Relaxed point defects in Sc3Zr2N4 (R-3m)

Each is one defect in a periodic cell, named by the atoms that it adds and removes. Nearby atoms may have rearranged, and its site needn't be the most stable one. Unless it was free, the lattice is the bulk crystal's, which may come from another functional.

O in place of one N atom (N35OSc27Zr18), relaxed in r2SCAN:
81
Lattice="-3.218 3.7158 13.2191 -8.0449 -4.6447 13.2191 -1.609 -0.9289 26.4382" pbc="T T T"
Sc -4.821 -2.783 8.075
Sc -3.213 0.008 8.06
N -3.211 -1.854 9.252
N -1.604 0.93 9.256
Zr -6.438 -3.717 10.588
Zr -4.824 -0.923 10.587
Zr -1.644 -0.949 10.555
Zr -3.215 1.858 10.583
N -4.826 -2.786 11.923
N -3.204 0.002 11.93
Sc -8.043 -4.644 13.214
Sc -6.437 -1.857 13.22
Sc -3.217 -1.857 13.22
Sc -4.827 0.926 13.214
Sc -1.643 0.948 13.252
N -6.437 -3.717 14.512
N -4.828 -0.93 14.512
N -1.604 -0.926 14.497
N -3.215 1.855 14.505
Zr -8.041 -2.785 15.856
Zr -4.829 -2.788 15.85
Zr -6.438 -0.006 15.856
Zr -3.22 -0.007 15.855
N -8.05 -4.647 17.188
N -6.438 -1.861 17.19
N -3.223 -1.861 17.19
N -4.83 0.929 17.188
Sc -6.442 -3.719 18.375
Sc -4.833 -0.933 18.374
Sc -1.614 -0.932 18.375
Sc -3.224 1.854 18.372
Sc -8.04 -4.642 21.287
Sc -9.653 -1.856 21.279
Sc -6.425 -1.856 21.279
Sc -3.212 -1.854 21.28
Sc -4.817 0.929 21.279
N -6.434 -3.714 22.474
N -8.042 -0.932 22.472
N -4.824 -0.927 22.47
N -1.605 -0.926 22.469
N -3.215 1.862 22.475
Zr -4.826 -2.786 23.803
Zr -8.043 -2.744 23.775
Zr -6.43 -0.001 23.806
Zr -3.216 0.002 23.802
N -9.648 -1.867 25.149
N -6.439 -1.868 25.149
N -3.217 -1.857 25.146
N -4.819 0.94 25.149
O -8.043 -4.644 25.169
Sc -8.045 -0.93 26.439
Sc -4.829 -0.928 26.433
Sc -6.402 -3.696 26.472
Sc -3.218 1.819 26.471
N -8.047 -2.795 27.716
N -4.833 -2.79 27.724
N -6.438 -0.001 27.731
N -3.219 0.004 27.725
Zr -8.047 -4.646 29.072
Zr -9.651 -1.855 29.075
Zr -6.442 -1.856 29.075
Zr -3.221 -1.859 29.063
Zr -4.835 0.931 29.074
N -9.659 -3.716 30.408
N -6.437 -3.717 30.408
N -8.049 -0.929 30.409
N -4.829 -0.932 30.407
Sc -8.05 -2.793 31.595
Sc -4.834 -2.791 31.591
Sc -6.442 -0.003 31.593
Sc -3.224 -0.003 31.591
Sc -9.652 -3.716 34.498
Sc -8.037 -0.92 34.498
N -8.046 -2.783 35.691
N -6.433 0.001 35.689
Zr -9.615 -1.878 36.994
N -9.659 -3.705 38.368
N -8.055 -0.927 38.368
N -9.662 -1.855 40.936
N -11.266 -2.791 43.627
Sc -9.662 -1.859 44.815

One N vacancy (N35Sc27Zr18, net moment 0.1 μB), relaxed in r2SCAN:
80
Lattice="-3.218 3.7158 13.2191 -8.0449 -4.6447 13.2191 -1.609 -0.9289 26.4382" pbc="T T T"
Sc -4.823 -2.784 8.065
Sc -3.212 0.01 8.053
N -3.217 -1.857 9.247
N -1.621 0.939 9.241
Zr -1.649 -0.952 10.55
Zr -6.443 -3.72 10.59
Zr -4.824 -0.918 10.589
Zr -3.205 1.852 10.592
N -4.826 -2.787 11.917
N -3.215 -0.001 11.932
Sc -8.037 -4.64 13.209
Sc -3.211 -1.854 13.216
Sc -4.828 0.92 13.209
Sc -1.679 0.969 13.276
N -6.436 -3.716 14.515
N -4.828 -0.931 14.515
N -1.606 -0.927 14.499
N -3.219 1.858 14.512
Zr -4.828 -2.788 15.849
Zr -8.036 -2.779 15.859
Zr -6.44 -0.012 15.859
Zr -3.217 -0.014 15.859
N -8.05 -4.648 17.19
N -6.434 -1.863 17.192
N -3.224 -1.861 17.193
N -4.829 0.932 17.188
Sc -6.442 -3.719 18.38
Sc -4.831 -0.93 18.378
Sc -1.609 -0.929 18.377
Sc -3.22 1.856 18.377
Sc -8.042 -4.643 21.302
Sc -9.656 -1.861 21.272
Sc -6.424 -1.861 21.272
Sc -3.214 -1.855 21.28
Sc -4.815 0.929 21.272
N -6.418 -3.705 22.459
N -8.043 -0.927 22.465
N -4.822 -0.929 22.474
N -1.609 -0.929 22.474
N -3.215 1.842 22.46
Zr -4.837 -2.793 23.811
Zr -8.042 -2.739 23.769
Zr -6.425 -0.003 23.808
Zr -3.216 0.014 23.811
N -3.217 -1.857 25.138
N -9.651 -1.858 25.151
N -6.437 -1.858 25.151
N -4.826 0.932 25.151
Sc -8.045 -0.937 26.435
Sc -4.835 -0.925 26.428
Sc -6.367 -3.676 26.496
Sc -3.219 1.777 26.495
N -8.046 -2.794 27.719
N -4.828 -2.787 27.73
N -6.438 0 27.734
N -3.218 -0.001 27.732
Zr -8.047 -4.646 29.059
Zr -9.643 -1.854 29.078
Zr -6.449 -1.856 29.079
Zr -3.221 -1.86 29.058
Zr -4.839 0.937 29.078
N -9.659 -3.715 30.404
N -6.436 -3.716 30.403
N -8.048 -0.925 30.411
N -4.825 -0.932 30.407
Sc -8.047 -2.795 31.597
Sc -4.833 -2.791 31.594
Sc -6.439 -0.003 31.597
Sc -3.221 -0.001 31.597
Sc -9.658 -3.716 34.491
Sc -8.042 -0.917 34.491
N -8.043 -2.786 35.684
N -6.434 0.005 35.693
Zr -9.611 -1.88 36.988
N -9.652 -3.713 38.37
N -8.046 -0.93 38.37
Sc -8.052 -2.783 39.654
N -9.661 -1.856 40.938
N -11.264 -2.791 43.624
Sc -9.663 -1.856 44.816
